Relaxed structures: Pmn21 Cu2HgSiSe4(110) on P-1 HfZrO4(101) [baddeleyite (-101)]

1 cell of Cu2HgSiSe4(110) on 2 of HfZrO4(101), with [001] along [10-1]; the film is strained by +2.5% and −0.9% in the plane and −0.5% along its normal. The learned potential PET-MAD placed the film on the substrate, for up to three pairs of terminations. DFT then relaxed up to 6 Å on each side of the interface, with the rest of the substrate held and the rest of the film rigid, and the same atoms of each slab alone.

The strained slab of Pmn21 Cu2HgSiSe4(110) alone (20 Cu, 10 Hg, 40 Se and 10 Si atoms), relaxed in r2SCAN+rVV10:
80
Lattice="0.001 6.738 0 -10.3872 0 0 0 0 38.4" pbc="T T F"
Se -0.948 3.979 6.833
Se -8.724 0.191 7.346
Hg -0.572 1.522 7.509
Cu -9.395 4.745 7.92
Se -4.437 3.73 8.016
Si -2.389 4.501 8.547
Se -2.54 0.101 8.575
Cu -4.427 1.542 8.762
Se -7.899 3.41 9.13
Si -8.116 1.107 9.348
Se -6.059 0.18 9.726
Cu -5.835 4.49 9.784
Cu -1.514 1.222 10.46
Se -1.662 3.643 10.565
Hg -9.535 4.612 10.939
Se -9.617 0.56 11.007
Hg -5.203 1.291 12.045
Se -5.203 3.931 12.01
Se -2.735 0.28 12.401
Cu -2.947 4.606 12.373
Cu -8.8 1.24 13.156
Se -8.737 3.643 13.358
Si -6.652 4.547 13.686
Se -6.774 0.109 13.849
Se -1.926 3.477 14.245
Si -2.074 1.17 14.415
Se -10.37 0.276 14.737
Cu -10.301 4.598 14.947
Cu -5.77 1.239 15.725
Se -5.983 3.646 15.694
Se -3.495 0.565 16.117
Hg -3.485 4.627 16.101
Hg -9.556 1.267 17.124
Se -9.555 3.942 17.133
Se -7.07 0.28 17.543
Cu -7.281 4.606 17.515
Cu -2.748 1.24 18.299
Se -2.684 3.643 18.5
Si -0.599 4.547 18.828
Se -0.721 0.109 18.992
Se -6.261 3.477 19.387
Si -6.409 1.17 19.557
Se -4.317 0.276 19.88
Cu -4.248 4.598 20.09
Se -10.317 3.646 20.837
Cu -10.105 1.239 20.867
Hg -7.819 4.627 21.244
Se -7.83 0.565 21.259
Hg -3.503 1.267 22.267
Se -3.503 3.942 22.275
Se -1.017 0.28 22.686
Cu -1.228 4.606 22.658
Cu -7.082 1.24 23.441
Se -7.019 3.643 23.643
Si -4.934 4.547 23.971
Se -5.056 0.109 24.134
Se -0.208 3.477 24.53
Si -0.356 1.17 24.7
Se -8.652 0.276 25.023
Cu -8.583 4.598 25.233
Cu -4.052 1.239 26.01
Se -4.265 3.646 25.979
Se -1.777 0.565 26.402
Hg -1.767 4.627 26.387
Se -7.771 3.925 27.387
Hg -7.823 1.236 27.451
Se -5.316 0.272 27.835
Cu -5.497 4.59 27.914
Cu -1.168 1.109 28.631
Se -0.918 3.543 28.693
Si -9.254 4.488 29.057
Se -9.471 0.04 29.262
Cu -2.547 4.898 29.683
Se -4.442 3.467 29.793
Si -4.58 1.133 29.859
Se -2.54 0.355 30.415
Cu -7.976 1.385 30.478
Hg -6.393 4.88 30.907
Se -8.643 3.566 31.053
Se -6.034 0.614 31.558

The interface (20 Cu, 20 Hf, 10 Hg, 80 O, 40 Se, 10 Si and 20 Zr atoms), relaxed in r2SCAN+rVV10:
200
Lattice="0.001 6.738 0 -10.3872 0 0 0 0 60.48" pbc="T T F"
O -7.329 5.844 7.34
O -2.135 5.844 7.34
O -6.52 2.094 8.241
O -1.327 2.094 8.241
Hf -7.571 4.057 8.267
Hf -2.377 4.057 8.267
O -8.968 2.438 8.447
O -3.774 2.438 8.447
Hf -7.829 0.579 8.649
Hf -2.635 0.579 8.649
O -8.725 5.322 9.28
O -3.531 5.322 9.28
O -6.083 4.267 9.509
O -0.889 4.267 9.509
Zr -5.305 2.293 9.943
Zr -0.112 2.293 9.943
O -6.433 0.296 10.153
O -1.24 0.296 10.153
O -9.071 0.764 10.47
O -3.878 0.764 10.47
Zr -10.131 5.556 10.694
Zr -4.938 5.556 10.694
O -9.462 3.598 11.229
O -4.268 3.598 11.229
O -6.862 2.464 11.433
O -1.668 2.464 11.433
Hf -7.533 0.568 12.059
Hf -2.339 0.568 12.059
O -6.511 5.305 12.222
O -1.318 5.305 12.222
O -8.998 5.781 12.486
O -3.805 5.781 12.486
Hf -7.953 3.766 12.592
Hf -2.759 3.766 12.592
O -8.608 1.837 13.233
O -3.414 1.837 13.233
O -6.02 0.728 13.424
O -0.827 0.728 13.424
Zr -5.374 5.521 14.069
Zr -0.18 5.521 14.069
O -6.427 3.54 14.209
O -1.234 3.54 14.209
O -9.076 4.016 14.452
O -3.882 4.016 14.452
Zr -10.129 2.035 14.592
Zr -4.936 2.035 14.592
O -9.484 0.089 15.237
O -4.29 0.089 15.237
O -6.896 5.718 15.428
O -1.702 5.718 15.428
Hf -7.546 3.766 16.039
Hf -2.352 3.766 16.039
O -6.512 1.782 16.187
O -1.318 1.782 16.187
O -9.005 2.268 16.442
O -3.811 2.268 16.442
Hf -7.97 0.285 16.59
Hf -2.777 0.285 16.59
O -8.62 5.07 17.201
O -3.426 5.07 17.201
O -6.033 3.961 17.392
O -0.839 3.961 17.392
Zr -5.387 2.016 18.037
Zr -0.193 2.016 18.037
O -6.441 0.034 18.177
O -1.247 0.034 18.177
O -9.089 0.511 18.42
O -3.895 0.511 18.42
Zr -10.142 5.267 18.56
Zr -4.948 5.267 18.56
O -9.496 3.322 19.205
O -4.302 3.322 19.205
O -6.909 2.213 19.396
O -1.715 2.213 19.396
Hf -7.559 0.261 20.007
Hf -2.366 0.261 20.007
O -6.524 5.015 20.155
O -1.331 5.015 20.155
O -9.017 5.501 20.41
O -3.823 5.501 20.41
Hf -7.983 3.517 20.558
Hf -2.789 3.517 20.558
O -8.633 1.565 21.17
O -3.44 1.565 21.17
O -6.046 0.456 21.36
O -0.852 0.456 21.36
Zr -5.4 5.261 22.021
Zr -0.194 5.26 22.026
O -1.25 3.265 22.13
O -6.461 3.264 22.159
O -9.104 3.731 22.403
O -3.928 3.733 22.37
Zr -10.148 1.732 22.522
Zr -4.967 1.744 22.53
O -9.482 6.562 23.203
O -4.304 6.579 23.154
O -6.89 5.426 23.441
O -1.716 5.442 23.374
Hf -2.391 3.489 23.912
Hf -7.572 3.476 23.976
O -1.367 1.521 24.089
O -6.532 1.527 24.178
O -9.055 1.995 24.442
O -3.861 2.016 24.418
Hf -2.799 0.013 24.595
Hf -7.937 6.732 24.666
O -3.557 4.798 25.002
O -8.728 4.739 25.152
O -1.002 3.683 25.345
O -6.188 3.701 25.432
Zr -0.161 1.652 25.888
Zr -5.273 1.774 26.026
O -1.265 6.543 26.09
O -6.477 6.545 26.218
O -9.181 0.191 26.337
O -3.97 0.209 26.315
Zr -10.26 4.996 26.384
Zr -4.941 5.002 26.389
O -4.397 3.224 27.123
O -10.035 3.012 27.26
Se -6.892 2.261 28.432
Hg -7.526 6.559 28.618
Cu -9.185 2.588 28.962
Se -9.505 5.069 29.175
Se -3.282 1.922 29.675
Se -5.392 5.117 29.896
Si -5.321 2.771 30.07
Cu -3.547 6.47 30.388
Se -10.234 1.728 30.846
Si -10.142 6.191 31.072
Cu -1.923 2.808 31.403
Se -1.807 5.217 31.365
Cu -6.174 6.236 31.937
Se -6.104 1.934 32.08
Hg -8.55 2.939 32.59
Se -8.521 5.61 32.592
Se -2.611 2.208 33.601
Hg -2.637 6.327 33.691
Cu -4.867 2.866 33.955
Se -5.079 5.279 33.983
Cu -9.401 6.239 34.738
Se -9.465 1.904 34.94
Si -1.162 2.808 35.268
Se -1.041 5.108 35.431
Se -5.888 1.737 35.827
Si -5.74 6.169 35.997
Se -7.832 5.275 36.319
Cu -7.901 2.859 36.529
Se -1.832 1.907 37.276
Cu -2.044 6.238 37.307
Hg -4.329 2.888 37.683
Se -4.319 5.564 37.699
Se -8.646 2.203 38.715
Hg -8.645 6.265 38.706
Cu -0.533 2.866 39.097
Se -0.745 5.279 39.125
Cu -5.066 6.239 39.88
Se -5.13 1.904 40.082
Si -7.215 2.808 40.41
Se -7.093 5.108 40.574
Se -1.554 1.737 40.969
Si -1.405 6.169 41.139
Se -3.497 5.275 41.462
Cu -3.566 2.859 41.672
Se -7.884 1.907 42.419
Cu -8.097 6.238 42.449
Hg -10.382 2.888 42.826
Se -10.372 5.564 42.841
Hg -4.311 6.265 43.849
Se -4.312 2.203 43.857
Cu -6.586 2.866 44.24
Se -6.797 5.279 44.268
Cu -0.732 6.239 45.023
Se -0.796 1.904 45.225
Si -2.881 2.808 45.553
Se -2.759 5.108 45.717
Se -7.606 1.737 46.112
Si -7.458 6.169 46.282
Se -9.55 5.275 46.605
Cu -9.619 2.859 46.815
Se -3.55 1.907 47.561
Cu -3.762 6.238 47.592
Hg -6.047 2.888 47.969
Se -6.037 5.564 47.984
Se -0.043 2.185 48.968
Hg -10.378 6.235 49.034
Se -2.498 5.271 49.417
Cu -2.317 2.85 49.496
Cu -6.646 6.108 50.213
Se -6.896 1.803 50.275
Si -8.947 2.748 50.639
Se -8.731 5.039 50.844
Cu -5.267 3.159 51.265
Se -3.373 1.728 51.375
Si -3.234 6.132 51.441
Se -5.274 5.354 51.997
Cu -10.226 6.384 52.06
Hg -1.421 3.141 52.489
Se -9.559 1.827 52.635
Se -1.78 5.613 53.139
